Relaxed point defects in Ag5BiO4 (P21/c)

Each is one defect in a periodic cell, named by the atoms that it adds and removes. Nearby atoms may have rearranged, and its site needn't be the most stable one. Unless it was free, the lattice is the bulk crystal's, which may come from another functional.

One O vacancy (Ag40Bi8O31, charge +2), loosely relaxed in r2SCAN:
79
Lattice="5.9024 -8.885 -0.0007 5.9024 8.885 -0.0007 0.3247 0 12.5687" pbc="T T T"
Ag 5.934 -0.031 -0.002
Ag 11.784 0.015 0.046
O 3.029 -1.307 0.741
O 8.953 -1.175 0.681
Ag 4.548 -2.472 1.535
Ag 7.467 -2.413 1.486
Bi 2.786 1.057 1.531
O 4.942 1.162 1.475
O 10.858 1.245 1.543
O 2.51 3.207 1.515
Bi 8.684 1.109 1.561
O 8.327 3.271 1.636
Ag 4.512 6.526 1.566
Ag 7.423 6.454 1.604
Ag 5.765 -5.663 1.905
Ag 5.838 3.153 1.874
O 6.034 -3.602 2.447
O 5.938 5.279 2.445
Ag 5.753 -0.091 3.075
Ag 11.66 -0.046 3.119
Ag 3.254 4.366 3.146
Ag 3.24 -4.501 3.225
O 2.975 0.863 3.734
O 8.933 0.845 3.826
Ag 3.194 -1.239 4.385
Ag 9.137 -1.244 4.403
O 6.57 -1.215 4.661
Ag 7.452 2.021 4.719
Ag 1.54 2.063 4.708
Ag 4.45 2.051 4.655
Bi 6.225 5.5 4.729
O 6.602 7.668 4.669
Bi 6.225 -3.368 4.759
O 4.06 -3.223 4.786
Ag 10.363 2.051 4.769
O 4.057 5.638 4.754
O 5.94 3.21 5.54
O 5.959 -5.658 5.629
Ag 3.121 -4.443 6.306
Ag 9.002 -4.427 6.284
Ag 0.192 0.007 6.302
Ag 6.029 -0.009 6.286
O 6.2 5.643 7.049
O 6.1 -3.217 7.062
O 8.063 -5.593 7.849
Ag 10.56 -2.049 7.808
O 8.072 3.22 7.802
Bi 5.916 3.374 7.781
O 5.583 -7.654 7.928
Bi 5.901 -5.48 7.857
Ag 7.639 -2.062 7.858
Ag 1.763 -2.037 7.883
Ag 4.632 -2.021 7.921
O 5.497 1.198 7.918
Ag 8.865 1.211 8.057
Ag 3.052 1.311 8.21
O 9.107 -0.84 8.703
O 3.174 -0.801 8.824
Ag 8.991 -4.364 9.383
Ag 0.411 0.047 9.495
Ag 6.399 0.072 9.466
Ag 8.836 4.607 9.507
O 6.095 3.575 10.144
O 6.165 -5.137 10.287
Ag 6.657 -3.175 10.823
Ag 7.596 -6.577 10.933
O 9.855 -3.172 10.908
Ag 4.646 2.234 10.865
Ag 6.42 5.548 10.861
Bi 3.297 -1.178 11.05
O 7.267 -1.153 11.044
Bi 9.44 -1.002 10.993
Ag 7.584 2.4 10.972
Ag 4.638 -6.239 11.107
O 1.154 -1.274 11.092
O 3.17 0.891 11.554
O 9.125 1.308 11.796
Ag 8.746 4.514 12.389
Ag 3.378 4.429 12.477

One O vacancy (Ag40Bi8O31, charge +1, atomic moments summing to 0.8 μB), loosely relaxed in r2SCAN:
79
Lattice="5.9024 -8.885 -0.0007 5.9024 8.885 -0.0007 0.3247 0 12.5687" pbc="T T T"
Ag 5.883 -8.852 0.043
O 8.956 -1.18 0.696
O 3.032 -1.277 0.789
Ag 7.469 -2.417 1.5
Bi 2.775 1.049 1.526
Bi 8.672 1.119 1.539
O 4.932 1.162 1.474
O 10.844 1.246 1.543
O 2.502 3.213 1.523
Ag 4.547 -2.46 1.55
O 8.332 3.283 1.6
Ag 7.423 6.442 1.603
Ag 4.521 6.518 1.567
Ag 5.766 -5.666 1.894
Ag 5.841 3.148 1.858
O 6.03 -3.607 2.451
O 5.937 5.265 2.456
Ag 5.749 -0.092 3.07
Ag 11.652 -0.046 3.11
Ag 3.255 4.367 3.149
Ag 3.237 -4.504 3.207
O 8.928 0.846 3.822
O 2.982 0.854 3.753
Ag 3.191 -1.251 4.385
Ag 9.14 -1.239 4.403
O 6.569 -1.217 4.655
Ag 7.45 2.028 4.708
Ag 1.542 2.059 4.709
Ag 4.453 2.054 4.653
Bi 6.231 5.502 4.735
O 6.597 7.674 4.661
Bi 6.225 -3.373 4.761
O 4.06 -3.236 4.782
Ag 10.361 2.054 4.758
O 4.061 5.644 4.753
O 5.941 3.222 5.521
O 5.956 -5.655 5.612
Ag 3.119 -4.43 6.321
Ag 9.004 -4.421 6.28
Ag 0.195 0.011 6.299
Ag 6.026 -0.005 6.275
O 6.19 5.661 7.041
O 6.099 -3.206 7.058
O 8.055 -5.595 7.826
Ag 10.556 -2.029 7.806
O 8.065 3.24 7.808
Bi 5.907 3.381 7.796
O 5.584 -7.65 7.925
Bi 5.892 -5.479 7.861
Ag 7.639 -2.05 7.854
Ag 1.755 -2.043 7.913
Ag 4.63 -2.013 7.931
O 5.497 1.205 7.904
Ag 8.854 1.24 8.096
Ag 3.04 1.31 8.208
O 9.101 -0.822 8.703
O 3.176 -0.791 8.832
Ag 8.992 -4.368 9.367
Ag 0.426 0.063 9.499
Ag 6.372 0.058 9.464
Ag 8.839 4.628 9.565
O 6.075 3.52 10.117
O 6.208 -5.163 10.236
Ag 6.642 -3.191 10.787
Ag 7.621 -6.577 10.938
O 9.838 -3.179 10.909
Ag 4.643 2.212 10.881
Ag 6.409 5.535 10.894
O 7.257 -1.173 11.046
Bi 9.436 -1.004 10.999
Ag 7.582 2.349 10.957
Ag 4.677 -6.285 11.093
O 1.173 -1.225 11.095
Bi 3.317 -1.196 11.07
O 3.172 0.915 11.632
O 9.14 1.269 11.806
Ag 8.811 4.532 12.334
Ag 3.379 4.428 12.483
Ag 6.243 -0.032 12.556

One Ag vacancy (Ag39Bi8O32, charge -1), loosely relaxed in r2SCAN:
79
Lattice="5.9024 -8.885 -0.0007 5.9024 8.885 -0.0007 0.3247 0 12.5687" pbc="T T T"
Ag 8.851 -4.437 0.011
Ag 5.898 0.013 0.002
Ag 11.789 -0.002 -0.001
Ag 8.849 4.443 0.012
O 3.058 -1.213 0.747
O 8.943 -1.192 0.75
Ag 7.444 -2.403 1.548
Bi 2.744 1.042 1.549
Bi 8.636 1.044 1.53
O 4.908 1.198 1.512
O 10.803 1.212 1.492
Ag 7.439 6.469 1.532
Ag 4.54 -2.402 1.578
O 2.403 3.208 1.622
O 8.298 3.221 1.632
Ag 4.524 6.498 1.561
Ag 5.739 -5.686 1.826
Ag 5.75 3.189 1.82
O 5.994 -3.623 2.437
O 5.972 5.263 2.41
Ag 11.652 -0.074 3.046
Ag 5.759 -0.076 3.079
Ag 3.246 -4.532 3.195
Ag 3.242 4.354 3.187
O 3.036 0.825 3.839
O 8.932 0.819 3.822
Ag 3.267 -1.253 4.431
Ag 9.157 -1.254 4.406
O 6.609 7.64 4.579
Bi 6.26 -3.396 4.747
O 4.094 -3.252 4.74
O 6.58 -1.226 4.655
Ag 1.58 2.04 4.728
Ag 4.482 2.042 4.718
Ag 7.473 2.025 4.719
Ag 10.393 2.033 4.683
Bi 6.251 5.478 4.716
O 4.082 5.636 4.735
O 5.963 -5.662 5.532
O 5.971 3.225 5.538
Ag 0.261 -0.04 6.235
Ag 3.101 -4.383 6.278
Ag 9.016 -4.418 6.276
Ag 6.056 -0.001 6.286
O 6.084 -3.248 6.997
O 6.107 5.705 6.971
Bi 5.867 -5.575 7.827
O 8.044 -5.59 7.795
Ag 4.611 -2.02 7.82
Ag 10.501 -2.026 7.818
Bi 5.922 3.409 7.83
O 8.042 3.408 7.803
O 5.846 -7.719 7.889
Ag 7.572 -2.112 7.894
Ag 1.72 -2.045 7.853
O 5.58 1.227 7.92
Ag 3.027 1.303 8.146
O 3.172 -0.813 8.746
O 9.021 -0.963 8.777
Ag 8.891 -4.352 9.382
Ag 8.868 4.549 9.39
Ag 0.513 0.035 9.539
Ag 6.387 0.066 9.483
O 6.151 -5.265 10.12
O 6.119 3.619 10.138
Ag 6.386 -3.189 10.712
Ag 6.358 5.683 10.753
Bi 9.36 -1.048 10.946
Ag 7.597 -6.485 10.997
O 3.827 -3.224 10.96
O 9.718 -3.205 10.971
Bi 3.489 -1.06 11.023
Ag 4.666 2.411 11.017
Ag 7.573 2.423 11.026
Ag 4.699 -6.448 11.05
O 1.321 -1.231 11.109
O 7.193 -1.193 11.082
O 3.171 1.206 11.843
O 9.078 1.249 11.835

One Bi vacancy (Ag40Bi7O32, charge -3), loosely relaxed in r2SCAN:
79
Lattice="5.9024 -8.885 -0.0007 5.9024 8.885 -0.0007 0.3247 0 12.5687" pbc="T T T"
Ag 5.929 -0.072 0.004
Ag 2.969 4.425 0.027
O 3.098 -1.221 0.701
O 8.928 -1.284 0.777
O 4.905 1.208 1.41
O 10.845 1.211 1.389
O 8.344 3.156 1.494
Ag 7.46 6.464 1.452
Ag 7.427 -2.481 1.643
Ag 4.548 -2.428 1.607
Bi 2.751 1.041 1.572
Bi 8.672 1.017 1.58
O 2.469 3.178 1.633
Ag 4.546 6.451 1.59
Ag 5.604 -5.643 1.772
Ag 5.704 3.205 1.782
O 5.951 -3.69 2.391
O 6.047 5.244 2.377
Ag 5.805 0.02 3.014
Ag 11.608 -0.038 3.019
Ag 9.003 4.338 3.15
Ag 3.141 4.362 3.243
O 3.213 0.881 3.82
O 9.186 0.886 3.767
Ag 3.265 -1.171 4.391
Ag 8.814 -1.453 4.459
Ag 4.668 -6.672 4.605
O 6.734 -0.871 4.596
Ag 4.669 2.135 4.685
Bi 6.294 5.566 4.733
O 6.418 7.754 4.654
O 2.796 -3.18 4.755
Ag 1.76 2.023 4.806
Ag 7.691 1.986 4.774
O 4.003 5.576 4.777
O 6.182 -5.67 5.572
O 6.2 3.225 5.599
Ag 8.869 -4.397 6.265
Ag 6.136 0.055 6.307
Ag 11.896 0.058 6.309
Ag 3.201 -4.514 6.375
O 6.246 5.649 7.041
O 6.2 -3.281 7.249
Bi 5.867 -5.412 7.71
O 8.04 -5.628 7.834
Ag 4.705 -2.009 7.829
Bi 5.913 3.378 7.818
Ag 7.697 -2.07 7.89
Ag 10.621 -2.064 7.857
Ag 1.802 -2.018 7.857
O 8.064 3.173 7.94
O 5.508 -7.655 7.975
O 5.539 1.219 7.962
Ag 2.949 1.276 8.116
Ag 8.93 1.204 8.208
O 3.24 -0.777 8.708
O 9.166 -0.878 8.782
Ag 8.89 -4.372 9.384
Ag 8.909 4.531 9.396
Ag 0.478 0.062 9.488
Ag 6.415 0.05 9.493
O 6.092 -5.285 10.082
O 6.128 3.598 10.16
Ag 6.401 -3.235 10.711
Ag 6.409 5.666 10.744
O 3.869 -3.169 10.92
Ag 4.655 -6.528 10.963
Ag 7.551 -6.471 10.978
O 9.767 -3.258 10.962
O 1.363 -1.229 11.031
Bi 3.525 -1.016 11.007
Ag 4.653 2.406 11.043
Ag 7.577 2.365 11.015
O 7.251 -1.247 11.059
Bi 9.411 -1.091 11.068
O 9.061 1.149 11.805
O 3.116 1.215 11.838
Ag 3.347 -4.45 12.51
Ag 0.358 -0.012 12.51

One Bi vacancy (Ag40Bi7O32, charge -2, atomic moments summing to 0.9 μB), loosely relaxed in r2SCAN:
79
Lattice="5.9024 -8.885 -0.0007 5.9024 8.885 -0.0007 0.3247 0 12.5687" pbc="T T T"
Ag 5.938 -0.079 0.022
Ag 2.996 4.408 0.021
O 3.108 -1.241 0.71
O 8.954 -1.291 0.769
O 10.842 1.222 1.396
Bi 8.674 1.016 1.514
O 4.96 1.146 1.506
O 8.359 3.152 1.474
Ag 7.471 6.447 1.471
Ag 4.553 -2.452 1.609
Ag 7.431 -2.485 1.592
Bi 2.796 1.028 1.578
O 2.532 3.168 1.642
Ag 4.571 6.432 1.573
Ag 5.609 -5.636 1.789
Ag 5.724 3.169 1.854
O 5.975 -3.685 2.394
O 6.056 5.226 2.409
Ag 11.639 -0.01 2.997
Ag 5.852 -0.105 3.099
Ag 8.962 4.339 3.139
Ag 3.084 4.411 3.253
O 9.116 0.932 3.797
O 3.195 0.842 3.855
Ag 3.1 -1.192 4.399
Ag 9.095 -1.129 4.433
Ag 4.64 -6.645 4.613
O 6.917 -1.021 4.624
O 2.63 -3.206 4.737
Ag 4.651 2.085 4.693
Ag 7.634 2.095 4.73
O 6.389 7.782 4.654
O 9.731 -3.136 4.761
Ag 1.742 2.03 4.803
Bi 6.172 5.58 4.751
O 6.162 -5.666 5.574
O 6.123 3.269 5.565
Ag 8.757 -4.32 6.231
Ag 6.271 0.011 6.277
Ag 11.865 0.072 6.324
Ag 3.178 -4.478 6.378
O 6.24 5.633 7.063
O 6.192 -3.285 7.267
Bi 5.86 -5.423 7.727
O 8.037 -5.631 7.801
Ag 4.707 -2.001 7.837
Bi 5.895 3.357 7.825
Ag 7.692 -2.082 7.922
Ag 10.631 -2.072 7.892
Ag 1.804 -2.021 7.857
O 5.587 1.179 7.889
O 8.046 3.166 7.912
O 5.503 -7.659 8
Ag 2.945 1.276 8.108
Ag 8.932 1.21 8.209
O 3.242 -0.77 8.705
O 9.166 -0.876 8.778
Ag 8.893 -4.397 9.367
Ag 8.901 4.516 9.379
Ag 0.486 0.053 9.501
Ag 6.416 0.051 9.485
O 6.126 -5.295 10.081
O 6.136 3.586 10.137
Ag 6.402 -3.231 10.698
Ag 6.399 5.665 10.721
O 9.763 -3.276 10.946
O 3.873 -3.185 10.897
Ag 4.679 -6.528 10.958
Ag 7.579 -6.486 10.989
O 1.368 -1.236 11.041
Bi 3.529 -1.032 11.007
Ag 4.673 2.39 11.032
Ag 7.592 2.36 10.993
O 7.252 -1.237 11.061
Bi 9.417 -1.11 11.051
O 9.079 1.152 11.803
O 3.152 1.206 11.858
Ag 3.353 -4.453 12.49
Ag 0.368 -0.012 12.518

One interstitial O atom (Ag40Bi8O33, charge -2), loosely relaxed in r2SCAN:
81
Lattice="5.9024 -8.885 -0.0007 5.9024 8.885 -0.0007 0.3247 0 12.5687" pbc="T T T"
Ag 3.006 -4.381 0.016
Ag 8.595 -4.36 0.009
Ag 6.002 -0.268 0.012
Ag 0.069 0.013 0.006
O 4.434 3.039 0.524
O 8.837 -1.229 0.715
O 2.921 -1.121 0.7
Ag 6.384 3.277 1.165
Bi 3.242 1.46 1.375
Bi 8.663 1.02 1.537
O 10.82 1.14 1.506
Ag 7.35 6.591 1.543
Ag 7.311 -2.433 1.593
Ag 4.436 6.512 1.596
Ag 4.371 -2.271 1.664
O 5.336 0.731 1.689
O 8.493 3.26 1.678
O 7.941 -5.473 1.779
Ag 5.693 -5.721 1.975
O 5.935 5.406 2.49
O 5.776 -3.535 2.563
Ag 11.732 -0.094 3.061
Ag 3.138 4.459 3.227
Ag 3.277 -4.457 3.315
Ag 5.96 -0.276 3.346
O 8.941 0.759 3.846
O 3.018 0.883 3.765
Ag 3.295 -1.154 4.41
Ag 9.266 -1.28 4.472
O 6.643 7.62 4.646
Ag 1.546 2.032 4.658
Ag 4.467 2.007 4.72
Ag 10.379 2.001 4.684
Bi 6.287 5.46 4.669
Bi 6.244 -3.434 4.798
Ag 7.504 1.967 4.768
O 4.123 5.599 4.813
O 4.083 -3.15 4.898
O 6.796 -1.32 4.943
O 5.936 -5.696 5.54
O 5.986 3.171 5.512
Ag 0.183 -0.033 6.25
Ag 3.084 -4.383 6.346
Ag 3.097 4.399 6.288
Ag 6.112 -0.007 6.413
O 6.178 5.654 7.012
O 6.144 -3.305 7.102
O 7.966 -5.647 7.795
Bi 5.802 -5.541 7.813
Ag 10.555 -2.039 7.795
O 8.007 3.223 7.772
Bi 5.834 3.421 7.787
O 5.514 -7.723 7.878
Ag 4.648 -2.061 7.874
Ag 7.64 -2.093 7.901
Ag 1.75 -2.046 7.858
O 5.481 1.254 7.949
Ag 8.825 1.228 8.097
Ag 3.003 1.288 8.184
O 3.193 -0.822 8.725
O 9.108 -0.833 8.71
Ag 8.832 -4.372 9.353
Ag 8.836 4.497 9.371
Ag 0.454 0.045 9.462
Ag 6.35 0.107 9.498
O 6.13 3.668 9.995
O 6.032 -5.27 10.09
Ag 6.368 -3.23 10.731
Ag 6.351 5.694 10.692
Ag 4.547 2.475 10.797
Ag 7.488 -6.487 10.927
O 3.801 -3.217 10.91
O 9.665 -3.208 10.903
O 7.239 -1.248 10.939
Ag 4.587 -6.474 10.995
O 1.289 -1.216 11.022
Bi 9.396 -1.07 11
Bi 3.46 -1.021 11.048
Ag 7.497 2.421 11.019
O 3.049 1.172 11.654
O 9.02 1.199 11.818

One interstitial O atom (Ag40Bi8O33, charge -1, atomic moments summing to 0.9 μB), loosely relaxed in r2SCAN:
81
Lattice="5.9024 -8.885 -0.0007 5.9024 8.885 -0.0007 0.3247 0 12.5687" pbc="T T T"
Ag 2.997 -4.402 0.036
Ag 8.534 -4.372 0.018
Ag 0.068 0.019 0.012
O 8.888 -1.247 0.74
O 2.948 -1.072 0.722
O 4.336 3.19 0.667
Ag 6.308 3.195 1.255
Bi 3.188 1.453 1.396
O 10.848 1.166 1.517
Ag 7.324 -2.379 1.603
Ag 4.384 -2.249 1.646
O 5.388 0.952 1.62
Bi 8.703 0.985 1.561
Ag 4.485 6.455 1.581
Ag 7.387 6.604 1.551
O 7.836 -5.49 1.718
O 8.443 3.227 1.676
Ag 5.58 -5.635 1.915
O 6.003 5.325 2.433
O 5.787 -3.507 2.52
Ag 11.74 -0.1 3.061
Ag 3.079 4.432 3.186
Ag 3.234 -4.465 3.303
Ag 5.943 -0.19 3.257
O 3.037 0.881 3.757
O 8.953 0.756 3.866
Ag 3.289 -1.165 4.394
Ag 9.241 -1.298 4.46
O 6.634 7.601 4.635
Ag 1.564 2.024 4.664
Ag 4.478 2.003 4.735
Ag 10.393 2.004 4.694
Bi 6.27 5.437 4.665
Bi 6.225 -3.414 4.78
Ag 7.515 1.965 4.789
O 4.102 5.573 4.755
O 4.063 -3.167 4.875
O 6.716 -1.286 4.857
O 5.962 -5.692 5.527
O 5.99 3.168 5.533
Ag 6.087 8.839 6.243
Ag 3.09 -4.395 6.35
Ag 3.104 4.4 6.273
Ag 6.088 -0.013 6.388
O 6.176 5.639 6.995
O 6.148 -3.287 7.073
O 7.994 -5.649 7.791
Bi 5.827 -5.549 7.801
Ag 10.561 -2.055 7.796
O 8.032 3.215 7.8
Bi 5.863 3.404 7.807
O 5.526 -7.726 7.87
Ag 1.747 -2.061 7.855
Ag 4.649 -2.063 7.873
Ag 7.647 -2.092 7.884
O 5.5 1.238 7.954
Ag 8.849 1.215 8.12
Ag 3.007 1.271 8.174
O 9.116 -0.856 8.722
O 3.189 -0.837 8.735
Ag 8.839 -4.38 9.356
Ag 8.867 4.5 9.385
Ag 0.458 0.04 9.457
Ag 6.359 0.079 9.498
O 6.156 3.67 10.048
O 6.034 -5.291 10.089
Ag 6.357 -3.249 10.725
Ag 6.377 5.706 10.701
Ag 4.591 2.481 10.848
Ag 7.502 -6.503 10.916
O 9.641 -3.241 10.944
O 3.797 -3.216 10.95
O 7.232 -1.27 10.967
O 1.297 -1.201 11.038
Bi 9.39 -1.094 11.006
Bi 3.467 -1.02 11.045
Ag 7.521 2.415 11.035
Ag 10.496 2.388 10.997
O 3.094 1.202 11.677
O 9.017 1.187 11.837
Ag 6.333 -0.201 12.564

One interstitial Ag atom (Ag41Bi8O32, charge +1), loosely relaxed in r2SCAN:
81
Lattice="5.9024 -8.885 -0.0007 5.9024 8.885 -0.0007 0.3247 0 12.5687" pbc="T T T"
O 8.992 -1.216 0.626
O 3.084 -1.214 0.687
Ag 4.57 -2.398 1.518
Ag 7.48 -2.421 1.453
Bi 2.776 1.038 1.499
Bi 8.698 1.047 1.489
O 4.942 1.219 1.458
O 10.856 1.214 1.454
O 2.398 3.201 1.522
Ag 4.575 6.462 1.457
Ag 7.48 6.476 1.504
O 8.33 3.195 1.585
Ag 5.779 -5.67 1.757
Ag 5.775 3.209 1.784
O 6.026 -3.608 2.388
O 6.017 5.276 2.39
Ag 5.79 -0.08 2.993
Ag 11.658 -0.076 3.012
Ag 3.266 -4.532 3.138
Ag 3.274 4.301 3.081
O 3.05 0.785 3.815
O 8.957 0.751 3.842
Ag 8.994 -1.535 3.95
Ag 3.358 -1.249 4.392
O 6.618 -1.255 4.558
O 6.434 7.679 4.64
Bi 6.263 -3.438 4.673
O 4.1 -3.262 4.698
Ag 1.599 1.979 4.727
Ag 4.507 2.026 4.66
Ag 7.493 2.033 4.67
Ag 10.406 2.046 4.662
O 4.096 5.514 4.669
Bi 6.262 5.503 4.685
O 6 -5.686 5.52
O 5.995 3.223 5.49
Ag 3.11 -4.394 6.242
Ag 6.068 -0.035 6.199
Ag 3.146 4.364 6.211
Ag 8.978 -0.004 6.255
Ag 11.912 0.004 6.288
O 6.13 -3.241 6.963
O 6.124 5.638 6.976
O 8.08 -5.642 7.771
Bi 5.919 -5.472 7.811
Ag 1.711 -2.058 7.815
Ag 7.609 -2.078 7.832
Ag 10.52 -2.066 7.796
Ag 4.619 -2.035 7.757
O 5.606 1.187 7.836
O 8.043 3.343 7.777
Bi 5.88 3.372 7.778
O 5.547 -7.663 7.954
Ag 2.982 1.236 8.095
Ag 9.145 1.565 8.525
O 9.06 -0.76 8.606
O 3.173 -0.837 8.674
Ag 8.909 -4.363 9.331
Ag 6.375 0.073 9.443
Ag 8.879 4.566 9.362
Ag 0.498 0.053 9.499
O 6.169 -5.269 10.099
O 6.138 3.6 10.075
Ag 6.393 -3.202 10.713
Ag 6.389 5.664 10.692
O 3.855 -3.224 10.929
O 9.732 -3.19 10.883
Ag 7.613 -6.5 10.96
Ag 4.705 -6.45 11.025
O 1.327 -1.239 11.042
O 7.204 -1.195 11.01
Bi 3.492 -1.063 10.976
Bi 9.363 -1.04 10.959
Ag 4.686 2.396 10.972
Ag 7.593 2.418 10.989
O 3.189 1.192 11.793
O 9.085 1.227 11.822
Ag 3.298 -4.441 12.548
Ag 0.355 -0.023 12.54
Ag 6.234 0.021 12.512
Ag 3.282 4.439 12.485

One interstitial Bi atom (Ag40Bi9O32, charge +3), loosely relaxed in r2SCAN:
81
Lattice="5.9024 -8.885 -0.0007 5.9024 8.885 -0.0007 0.3247 0 12.5687" pbc="T T T"
Ag 11.76 -0.021 0.016
Ag 8.779 4.431 0.042
Bi 7.407 -3.891 0.198
O 8.457 -2.068 0.785
O 3.075 -0.952 0.891
O 2.872 3.713 1.273
Bi 2.8 1.299 1.415
O 4.939 1.379 1.431
Ag 4.581 -2.293 1.535
O 10.802 1.157 1.546
Bi 8.645 1.062 1.583
Ag 4.515 6.55 1.646
Ag 1.606 -2.216 1.665
O 8.316 3.146 1.663
Ag 5.443 -5.694 1.928
O 6.096 -3.673 2.053
Ag 5.861 3.274 2.057
O 6.086 5.405 2.519
Ag 7.67 -1.625 2.741
Ag 11.715 -0.034 3.112
Ag 5.528 0.081 3.089
Ag 3.113 -4.46 3.22
Ag 3.308 4.515 3.262
O 3.002 0.928 3.69
O 8.868 0.896 3.886
Ag 3.173 -1.164 4.388
O 6.451 -1.222 4.538
Ag 1.537 2.073 4.641
Bi 6.118 -3.428 4.729
O 3.982 -3.197 4.748
Ag 4.395 2.142 4.699
Ag 7.403 2.114 4.737
Ag 10.335 2.099 4.723
O 6.635 7.743 4.711
Ag 9.431 -1.002 4.793
Bi 6.276 5.575 4.827
O 4.116 5.782 4.899
O 5.956 -5.641 5.514
O 5.893 3.307 5.547
Ag 6.055 0.027 6.198
Ag 6.052 -8.835 6.326
Ag 8.999 -4.408 6.282
Ag 8.981 4.464 6.298
O 6.171 -3.167 6.895
O 6.208 5.689 7.094
O 8.002 -5.697 7.706
Bi 5.838 -5.508 7.812
Ag 4.685 -1.98 7.801
Ag 7.673 -2.033 7.809
O 5.555 1.23 7.839
O 8.052 3.205 7.78
Bi 5.896 3.397 7.817
O 5.452 -7.641 7.936
Ag 1.801 -2.014 7.916
Ag 10.59 -2.038 7.929
Ag 2.949 1.224 8.117
Ag 8.877 1.214 8.218
O 3.259 -0.805 8.805
O 9.103 -0.893 8.862
Ag 8.789 -4.465 9.289
Ag 8.932 4.446 9.347
Ag 6.347 0.075 9.41
Ag 0.406 0.06 9.473
O 6.03 -5.292 10.091
O 6.165 3.663 10.151
Ag 5.977 -3.04 10.342
Ag 6.616 5.715 10.572
Ag 4.657 2.256 10.716
Ag 7.493 -6.549 10.866
O 9.285 -3.419 11.024
O 3.682 -3.235 10.983
O 7.094 -1.185 11.018
Ag 10.503 2.342 11.008
Ag 7.583 2.356 11.027
O 1.273 -1.166 11.067
Bi 9.254 -1.186 11.053
Bi 3.442 -1.027 11.066
O 3.12 1.224 11.681
O 9.038 1.088 11.885
Ag 5.007 4.42 12.392
Ag 6.183 0.115 12.497

One interstitial Bi atom (Ag40Bi9O32, charge +2, atomic moments summing to 0.8 μB), loosely relaxed in r2SCAN:
81
Lattice="5.9024 -8.885 -0.0007 5.9024 8.885 -0.0007 0.3247 0 12.5687" pbc="T T T"
Ag 11.757 -0.027 0.012
Ag 8.768 4.423 0.021
Bi 7.33 -3.945 0.213
O 8.33 -2.131 0.755
O 3.023 -0.973 0.874
O 2.828 3.699 1.284
Bi 2.763 1.282 1.408
O 4.905 1.338 1.414
Ag 4.52 -2.291 1.563
Bi 8.678 1.06 1.583
O 10.823 1.237 1.557
Ag 7.43 6.613 1.644
Ag 10.468 -2.044 1.675
O 8.32 3.144 1.65
Ag 5.427 -5.652 1.994
O 6.049 -3.635 2.134
Ag 5.858 3.204 2.071
O 6.044 5.301 2.584
Ag 7.696 -1.614 2.731
Ag 11.787 0.009 3.115
Ag 5.526 0.074 3.073
Ag 3.088 -4.448 3.219
Ag 3.393 4.611 3.184
O 3 0.922 3.682
O 8.872 0.894 3.897
Ag 3.179 -1.185 4.371
O 6.448 -1.217 4.521
Ag 1.544 2.064 4.65
Bi 6.152 -3.425 4.712
O 4.015 -3.209 4.747
Ag 9.484 -1.004 4.749
Ag 7.4 2.114 4.726
Ag 10.336 2.1 4.727
Ag 4.393 2.167 4.658
O 6.67 7.754 4.74
Bi 6.321 5.567 4.824
O 4.156 5.792 4.899
O 5.962 -5.638 5.504
O 5.893 3.317 5.524
Ag 6.045 0.026 6.176
Ag 6.057 -8.838 6.342
Ag 9.018 -4.398 6.262
Ag 8.994 4.446 6.287
O 6.191 -3.162 6.9
O 6.218 5.673 7.128
O 8.005 -5.699 7.675
Bi 5.842 -5.499 7.796
Ag 4.701 -1.98 7.793
Ag 7.692 -2.032 7.816
O 5.544 1.222 7.815
O 8.052 3.18 7.765
Bi 5.894 3.391 7.814
O 5.443 -7.631 7.934
Ag 1.816 -2.026 7.927
Ag 10.606 -2.058 7.962
Ag 2.962 1.225 8.093
Ag 8.874 1.189 8.244
O 3.279 -0.802 8.788
O 9.122 -0.915 8.887
Ag 8.786 -4.489 9.278
Ag 8.929 4.435 9.331
Ag 6.338 0.084 9.396
Ag 0.405 0.056 9.457
O 6.026 -5.313 10.076
O 6.2 3.645 10.117
Ag 5.972 -3.054 10.323
Ag 6.623 5.695 10.6
Ag 7.497 -6.571 10.844
Ag 4.679 2.376 10.836
O 3.679 -3.237 10.964
O 1.298 -1.159 11.022
O 7.064 -1.187 10.994
Ag 7.599 2.326 11.01
Ag 10.503 2.309 10.989
O 9.192 -3.488 11.06
Bi 9.224 -1.245 11.104
Bi 3.453 -1.023 11.058
O 3.148 1.243 11.677
O 9.046 1.052 11.881
Ag 6.169 0.098 12.488
Ag 5.005 4.609 12.541
